Relaxed structures from a DFT study of the perfect screw dislocation in C (Fd-3m)

They can include metastable forms and reference structures, such as a clean host or a free molecule. Learned potentials proposed many of the starting structures, and made any amorphous part.

A clean dipole's atoms and cell (C576), relaxed in r2SCAN:
576
Lattice="13.3587 -12.3768 1.3481 13.0309 12.3768 -1.237 0 0 10.0687" pbc="T T T"
C 18.973 6.446 -0.557
C 8.736 4.352 -0.374
C 8.736 5.893 -0.387
C 17.505 5.954 -0.434
C 16.037 3.913 -0.31
C 13.118 5.934 -0.268
C 10.196 6.418 -0.311
C 14.574 6.463 -0.292
C 10.193 7.961 -0.281
C 14.567 8.006 -0.267
C 16.025 8.532 -0.309
C 11.687 2.317 -0.166
C 11.671 3.861 -0.241
C 13.124 4.392 -0.247
C 11.645 8.491 -0.231
C 11.63 10.038 -0.156
C 13.072 10.571 -0.123
C 13.034 12.121 -0.002
C 8.913 -0.301 0.083
C 3.637 0.304 0.076
C 25.653 0.254 0.125
C 18.848 0.352 0.145
C 3.594 1.841 0.242
C 8.884 -1.861 0.259
C 22.682 2.29 0.333
C 7.435 -2.427 0.429
C 17.409 -1.663 0.39
C 21.229 1.75 0.369
C 5.048 2.332 0.413
C 7.426 -3.927 0.505
C 5.056 3.882 0.487
C 19.713 4.388 0.643
C 19.718 5.925 0.643
C 19.141 -5.917 0.737
C 5.947 -4.394 0.68
C 6.527 4.367 0.684
C 6.539 5.899 0.696
C 19.15 -4.353 0.788
C 18.233 3.926 0.811
C 8.006 6.405 0.826
C 20.612 -3.887 0.932
C 18.217 2.43 0.875
C 9.479 3.84 0.944
C 15.308 5.954 0.946
C 16.77 6.47 0.873
C 16.767 8.014 0.891
C 2.974 -2.295 1.013
C 20.58 -2.341 1.035
C 4.421 -1.755 0.976
C 8.05 1.762 0.973
C 16.743 1.903 1.015
C 9.494 2.298 1.023
C 13.855 3.886 1.021
C 10.935 4.368 0.988
C 15.31 4.415 0.969
C 10.93 5.91 0.968
C 12.385 6.44 0.992
C 12.378 7.983 1.018
C 9.469 8.468 0.966
C 13.829 8.513 1.023
C 12.421 1.807 1.131
C 13.864 2.344 1.092
C 13.808 10.058 1.101
C 22.051 -1.842 1.157
C 6.781 -0.352 1.16
C 15.297 -0.199 1.25
C 16.692 0.396 1.152
C 11.019 -0.279 1.31
C 22.009 -0.307 1.298
C 4.358 -0.198 1.329
C 8.147 0.219 1.256
C 1.433 0.277 1.281
C 12.451 0.259 1.259
C 13.903 -2.31 1.438
C 11.042 -1.829 1.442
C 15.292 -1.772 1.393
C 23.467 0.233 1.365
C 12.587 -10.572 1.479
C 14.033 -10.039 1.517
C 9.603 -2.363 1.524
C 23.43 1.78 1.528
C 2.852 2.357 1.495
C 9.633 -8.537 1.646
C 14.02 -8.493 1.588
C 11.093 -8.01 1.606
C 15.475 -7.963 1.648
C 11.084 -6.467 1.622
C 12.54 -5.937 1.601
C 12.526 -4.395 1.563
C 9.612 -3.905 1.613
C 13.97 -3.859 1.555
C 15.474 -6.419 1.67
C 8.155 -4.426 1.728
C 6.693 -1.836 1.69
C 8.154 -5.959 1.756
C 16.941 -5.898 1.767
C 16.954 -4.353 1.761
C 5.781 1.876 1.769
C 20.459 2.307 1.785
C 20.464 3.851 1.822
C 5.716 0.395 1.86
C 18.906 0.383 1.934
C 5.203 -3.856 2.019
C 5.213 -2.31 2.048
C 18.973 1.871 2.049
C 7.278 3.844 2.034
C 18.974 6.449 1.963
C 18.45 -3.883 2.058
C 17.471 -1.635 2.06
C 7.267 2.308 2.068
C 8.741 4.354 2.147
C 17.505 4.418 2.115
C 8.742 5.894 2.134
C 17.506 5.954 2.093
C 21.375 -4.437 2.21
C 16.041 3.908 2.222
C 10.199 6.418 2.208
C 14.574 6.462 2.227
C 10.198 7.96 2.239
C 16.022 8.528 2.208
C 2.217 -1.785 2.341
C 17.507 -0.146 2.311
C 16.041 2.374 2.292
C 11.669 3.859 2.278
C 13.123 4.391 2.273
C 13.117 5.933 2.25
C 14.566 8.004 2.251
C 11.648 8.491 2.288
C 22.825 -2.364 2.398
C 19.958 -1.86 2.382
C 10.238 1.778 2.357
C 14.596 1.837 2.371
C 11.684 2.315 2.354
C 11.633 10.038 2.364
C 13.073 10.571 2.397
C 24.262 -1.829 2.465
C 2.148 -0.234 2.509
C 13.183 -0.25 2.549
C 10.272 0.232 2.533
C 14.611 0.291 2.493
C 13.032 12.121 2.523
C 18.574 -2.407 2.626
C 16.126 -2.259 2.621
C 8.822 -0.31 2.608
C 24.226 -0.279 2.588
C 21.339 0.217 2.644
C 3.547 0.294 2.587
C 25.66 0.255 2.634
C 11.775 -2.338 2.721
C 13.208 -1.801 2.674
C 14.767 -10.55 2.758
C 11.849 -10.063 2.769
C 11.831 -8.517 2.839
C 13.286 -7.986 2.849
C 11.797 -3.884 2.809
C 8.865 -1.847 2.778
C 19.969 -0.362 2.761
C 3.573 1.854 2.759
C 16.208 -8.479 2.922
C 13.278 -6.441 2.865
C 10.352 -5.956 2.897
C 14.738 -5.91 2.895
C 10.346 -4.415 2.862
C 14.728 -4.362 2.854
C 16.186 -3.819 2.887
C 7.413 -2.34 2.941
C 21.237 1.764 2.901
C 22.686 2.299 2.855
C 5.026 2.417 2.938
C 8.896 -8.019 2.957
C 17.669 -7.969 3.047
C 8.892 -6.478 2.971
C 7.411 -3.893 3.017
C 5.042 3.913 3.013
C 17.681 -6.44 3.076
C 5.946 -4.386 3.199
C 6.53 4.367 3.214
C 19.715 4.375 3.16
C 6.544 5.889 3.225
C 19.717 5.919 3.159
C 19.171 -5.989 3.253
C 19.198 -4.501 3.294
C 18.249 3.881 3.332
C 20.675 -3.958 3.447
C 18.249 2.322 3.396
C 8.011 6.399 3.359
C 16.768 6.472 3.391
C 16.763 8.012 3.41
C 20.749 -2.439 3.543
C 2.972 -2.304 3.526
C 4.416 -1.771 3.481
C 8.046 1.746 3.505
C 16.798 1.827 3.534
C 9.493 2.289 3.546
C 9.477 3.836 3.464
C 13.856 3.884 3.54
C 10.935 4.366 3.508
C 15.311 4.413 3.488
C 10.93 5.909 3.488
C 15.307 5.953 3.465
C 12.386 6.44 3.511
C 12.379 7.984 3.538
C 9.475 8.464 3.496
C 13.831 8.514 3.542
C 12.423 1.806 3.648
C 13.867 2.34 3.611
C 13.811 10.06 3.62
C 22.141 -1.868 3.676
C 5.681 0.345 3.675
C 16.843 0.272 3.659
C 11.025 -0.279 3.819
C 22.122 -0.3 3.82
C 4.314 -0.225 3.764
C 15.386 -0.234 3.765
C 1.435 0.278 3.808
C 12.454 0.256 3.77
C 15.449 -1.767 3.901
C 8.104 0.192 3.859
C 23.516 0.233 3.887
C 12.591 -10.572 3.994
C 14.035 -10.04 4.033
C 9.606 -2.363 4.038
C 13.981 -2.313 3.953
C 11.047 -1.83 3.956
C 23.444 1.782 4.045
C 2.853 2.359 4.017
C 14.021 -8.495 4.104
C 11.095 -8.007 4.124
C 11.087 -6.464 4.139
C 12.546 -5.934 4.117
C 12.537 -4.39 4.08
C 9.613 -3.905 4.126
C 13.994 -3.857 4.071
C 9.637 -8.534 4.165
C 15.476 -7.968 4.164
C 15.474 -6.426 4.184
C 8.154 -4.423 4.236
C 5.769 1.826 4.205
C 8.154 -5.961 4.266
C 16.937 -5.914 4.275
C 16.953 -4.373 4.257
C 18.568 -2.474 4.297
C 6.683 -1.885 4.29
C 20.449 2.296 4.317
C 20.457 3.846 4.344
C 6.746 -0.402 4.383
C 18.459 -3.959 4.46
C 5.194 -3.86 4.541
C 19.96 -0.426 4.549
C 18.973 6.443 4.478
C 5.199 -2.319 4.578
C 7.253 2.298 4.577
C 7.269 3.838 4.551
C 17.505 4.414 4.621
C 17.506 5.949 4.601
C 21.382 -4.444 4.741
C 19.964 -1.927 4.699
C 18.969 1.816 4.656
C 16.047 3.893 4.727
C 8.738 4.348 4.666
C 8.739 5.888 4.654
C 10.198 6.416 4.729
C 14.575 6.462 4.744
C 16.025 8.532 4.727
C 16.055 2.345 4.798
C 11.672 3.86 4.796
C 13.125 4.391 4.79
C 13.118 5.934 4.768
C 10.197 7.958 4.76
C 14.567 8.006 4.769
C 11.647 8.49 4.809
C 22.839 -2.366 4.929
C 2.226 -1.783 4.86
C 10.248 1.78 4.875
C 14.606 1.823 4.879
C 11.689 2.316 4.871
C 11.634 10.037 4.886
C 13.073 10.571 4.916
C 24.267 -1.831 4.997
C 17.528 -0.258 5.019
C 2.186 -0.235 5.033
C 10.312 0.23 5.044
C 14.633 0.275 4.999
C 13.035 12.121 5.035
C 8.914 -0.3 5.119
C 13.195 -0.257 5.054
C 24.231 -0.279 5.117
C 21.309 0.187 5.072
C 3.637 0.304 5.111
C 11.788 -2.339 5.231
C 13.239 -1.804 5.183
C 17.626 -1.79 5.243
C 18.882 0.327 5.196
C 25.658 0.255 5.16
C 14.766 -10.55 5.281
C 11.854 -10.06 5.286
C 11.802 -3.884 5.323
C 16.189 -2.31 5.261
C 8.886 -1.861 5.295
C 3.593 1.842 5.277
C 11.834 -8.516 5.356
C 16.207 -8.477 5.444
C 13.288 -7.986 5.366
C 13.28 -6.442 5.382
C 10.352 -5.956 5.414
C 14.738 -5.914 5.411
C 10.346 -4.414 5.378
C 14.734 -4.371 5.371
C 16.195 -3.849 5.421
C 21.237 1.747 5.403
C 5.048 2.333 5.45
C 22.687 2.29 5.368
C 8.894 -8.021 5.476
C 8.89 -6.475 5.488
C 7.426 -3.928 5.539
C 7.435 -2.428 5.465
C 5.054 3.884 5.525
C 17.668 -7.96 5.574
C 17.676 -6.43 5.6
C 5.947 -4.396 5.715
C 6.524 4.372 5.728
C 19.713 4.383 5.677
C 6.529 5.91 5.737
C 19.718 5.922 5.677
C 19.156 -5.957 5.767
C 19.167 -4.431 5.781
C 18.234 3.914 5.844
C 18.224 2.411 5.911
C 7.999 6.408 5.867
C 16.771 6.467 5.906
C 16.767 8.012 5.925
C 20.632 -3.915 5.958
C 20.645 -2.359 6.032
C 2.973 -2.295 6.049
C 4.42 -1.755 6.011
C 8.048 1.764 6.009
C 9.478 3.841 5.981
C 10.935 4.369 6.025
C 15.314 4.405 6
C 10.929 5.911 6.006
C 15.31 5.949 5.978
C 12.384 6.441 6.028
C 9.458 8.469 6.007
C 16.773 1.841 6.058
C 9.494 2.298 6.059
C 13.872 2.335 6.125
C 13.859 3.88 6.054
C 12.377 7.984 6.056
C 13.828 8.514 6.059
C 13.807 10.059 6.138
C 22.084 -1.853 6.184
C 6.78 -0.352 6.194
C 16.744 0.273 6.213
C 12.426 1.803 6.163
C 11.025 -0.281 6.341
C 22.025 -0.312 6.33
C 15.342 -0.239 6.297
C 8.146 0.219 6.292
C 1.433 0.277 6.317
C 12.461 0.254 6.29
C 4.357 -0.198 6.364
C 23.474 0.232 6.4
C 12.59 -10.572 6.514
C 13.972 -2.319 6.481
C 11.051 -1.831 6.473
C 15.419 -1.784 6.457
C 2.852 2.359 6.53
C 14.033 -10.039 6.552
C 14.02 -8.493 6.622
C 11.095 -8.01 6.64
C 12.545 -5.936 6.634
C 12.536 -4.393 6.596
C 9.614 -3.906 6.646
C 13.991 -3.862 6.589
C 9.606 -2.364 6.555
C 23.433 1.779 6.562
C 9.635 -8.538 6.68
C 15.474 -7.964 6.682
C 11.087 -6.466 6.656
C 15.472 -6.422 6.703
C 6.692 -1.836 6.724
C 8.155 -5.96 6.79
C 16.934 -5.902 6.797
C 8.155 -4.427 6.761
C 16.936 -4.36 6.77
C 5.779 1.878 6.804
C 20.458 2.306 6.822
C 18.408 -3.866 6.932
C 18.443 -2.336 6.887
C 5.715 0.396 6.895
C 20.464 3.85 6.857
C 18.903 0.38 7.004
C 18.974 6.448 6.996
C 5.202 -3.857 7.053
C 5.213 -2.31 7.082
C 18.97 1.869 7.093
C 7.265 2.313 7.104
C 7.273 3.853 7.07
C 17.505 4.414 7.146
C 17.506 5.952 7.124
C 21.36 -4.434 7.246
C 16.044 3.898 7.247
C 8.736 4.359 7.183
C 8.733 5.902 7.17
C 10.193 6.422 7.245
C 16.022 8.528 7.241
C 19.896 -1.851 7.269
C 16.046 2.356 7.319
C 11.67 3.858 7.311
C 13.124 4.39 7.304
C 13.117 5.933 7.283
C 14.574 6.461 7.258
C 10.187 7.964 7.276
C 14.566 8.004 7.284
C 11.641 8.493 7.324
C 22.807 -2.365 7.439
C 2.217 -1.784 7.377
C 10.238 1.778 7.389
C 14.599 1.827 7.4
C 11.685 2.313 7.385
C 11.622 10.039 7.402
C 13.067 10.572 7.434
C 24.251 -1.83 7.509
C 2.148 -0.233 7.545
C 17.536 -0.2 7.491
C 14.618 0.278 7.525
C 8.822 -0.31 7.64
C 13.187 -0.255 7.577
C 24.222 -0.28 7.626
C 10.272 0.231 7.564
C 3.547 0.296 7.622
C 13.029 12.121 7.559
C 11.779 -2.34 7.746
C 13.219 -1.806 7.701
C 21.338 0.214 7.668
C 25.658 0.255 7.671
C 14.767 -10.549 7.794
C 11.85 -10.063 7.804
C 11.799 -3.886 7.839
C 16.153 -2.29 7.813
C 8.864 -1.847 7.809
C 19.967 -0.365 7.759
C 3.573 1.858 7.794
C 11.831 -8.517 7.874
C 13.286 -7.986 7.884
C 13.278 -6.443 7.9
C 10.352 -5.957 7.93
C 14.736 -5.913 7.931
C 10.346 -4.416 7.894
C 14.727 -4.369 7.893
C 16.185 -3.838 7.946
C 17.58 -1.733 7.867
C 21.236 1.763 7.932
C 22.685 2.298 7.889
C 16.207 -8.475 7.957
C 8.896 -8.02 7.992
C 8.892 -6.479 8.005
C 7.411 -3.893 8.05
C 7.412 -2.341 7.974
C 5.026 2.423 7.972
C 5.039 3.923 8.046
C 17.667 -7.959 8.082
C 17.67 -6.421 8.11
C 5.945 -4.387 8.232
C 6.519 4.391 8.242
C 19.713 4.378 8.194
C 19.716 5.92 8.192
C 19.138 -5.927 8.276
C 19.143 -4.385 8.298
C 6.526 5.934 8.255
C 18.239 2.336 8.433
C 18.246 3.887 8.366
C 7.995 6.421 8.389
C 16.767 6.472 8.423
C 16.764 8.012 8.443
C 20.622 -3.929 8.468
C 4.416 -1.771 8.515
C 8.045 1.747 8.537
C 9.476 3.837 8.496
C 10.934 4.367 8.54
C 15.308 4.415 8.516
C 10.928 5.91 8.52
C 15.307 5.953 8.494
C 12.385 6.44 8.543
C 9.452 8.475 8.527
C 20.615 -2.433 8.55
C 2.972 -2.304 8.56
C 16.777 1.854 8.576
C 9.492 2.289 8.578
C 13.863 2.342 8.639
C 13.854 3.885 8.569
C 12.377 7.984 8.57
C 13.83 8.514 8.574
C 22.072 -1.86 8.702
C 5.681 0.346 8.707
C 16.803 0.327 8.731
C 12.419 1.806 8.677
C 13.81 10.061 8.653
C 11.02 -0.279 8.848
C 4.314 -0.224 8.798
C 15.351 -0.224 8.808
C 1.434 0.278 8.843
C 12.447 0.256 8.798
C 22.101 -0.3 8.853
C 8.104 0.192 8.891
C 23.504 0.23 8.922
C 12.59 -10.573 9.03
C 13.937 -2.313 8.993
C 11.04 -1.83 8.983
C 15.368 -1.776 8.975
C 14.035 -10.04 9.068
C 14.02 -8.494 9.139
C 12.53 -4.394 9.114
C 13.98 -3.86 9.107
C 9.602 -2.363 9.067
C 23.438 1.781 9.079
C 2.853 2.361 9.051
C 9.636 -8.535 9.199
C 11.094 -8.008 9.159
C 15.475 -7.965 9.2
C 11.085 -6.466 9.174
C 15.47 -6.423 9.222
C 12.542 -5.936 9.152
C 9.611 -3.906 9.158
C 5.769 1.828 9.236
C 8.153 -5.961 9.3
C 16.931 -5.901 9.317
C 8.153 -4.423 9.269
C 16.923 -4.356 9.295
C 6.683 -1.885 9.324
C 6.745 -0.402 9.415
C 20.443 2.301 9.351
C 20.455 3.849 9.378
C 18.377 -3.841 9.483
C 18.374 -2.313 9.512
C 5.194 -3.86 9.574
C 5.2 -2.319 9.612
C 19.925 -0.403 9.567
C 7.251 2.301 9.604
C 7.268 3.843 9.577
C 19.844 -1.879 9.742
C 18.956 1.834 9.689
C 17.502 4.423 9.655
C 21.351 -4.419 9.772
C 16.034 2.386 9.829
C 2.226 -1.783 9.893
C 10.246 1.781 9.907
C 14.588 1.841 9.91
C 22.794 -2.36 9.96
C 24.244 -1.828 10.029
C 14.598 0.295 10.03
C 2.186 -0.235 10.067
C 13.169 -0.249 10.086
C 17.443 -0.163 10.062
C 10.309 0.231 10.076
C 21.288 0.194 10.105
C 13.19 -1.802 10.214
C 24.22 -0.279 10.151
C 14.766 -10.549 10.316
C 11.851 -10.061 10.321
C 11.763 -2.338 10.262
C 16.051 -2.275 10.287
C 11.831 -8.517 10.391
C 13.285 -7.986 10.401
C 13.276 -6.443 10.418
C 10.349 -5.957 10.448
C 14.733 -5.912 10.45
C 10.342 -4.415 10.412
C 14.719 -4.37 10.414
C 11.792 -3.885 10.357
C 16.208 -8.473 10.479
C 8.892 -8.02 10.51
C 8.889 -6.475 10.522
C 16.169 -3.827 10.459
C 17.669 -7.953 10.608
C 17.674 -6.416 10.636
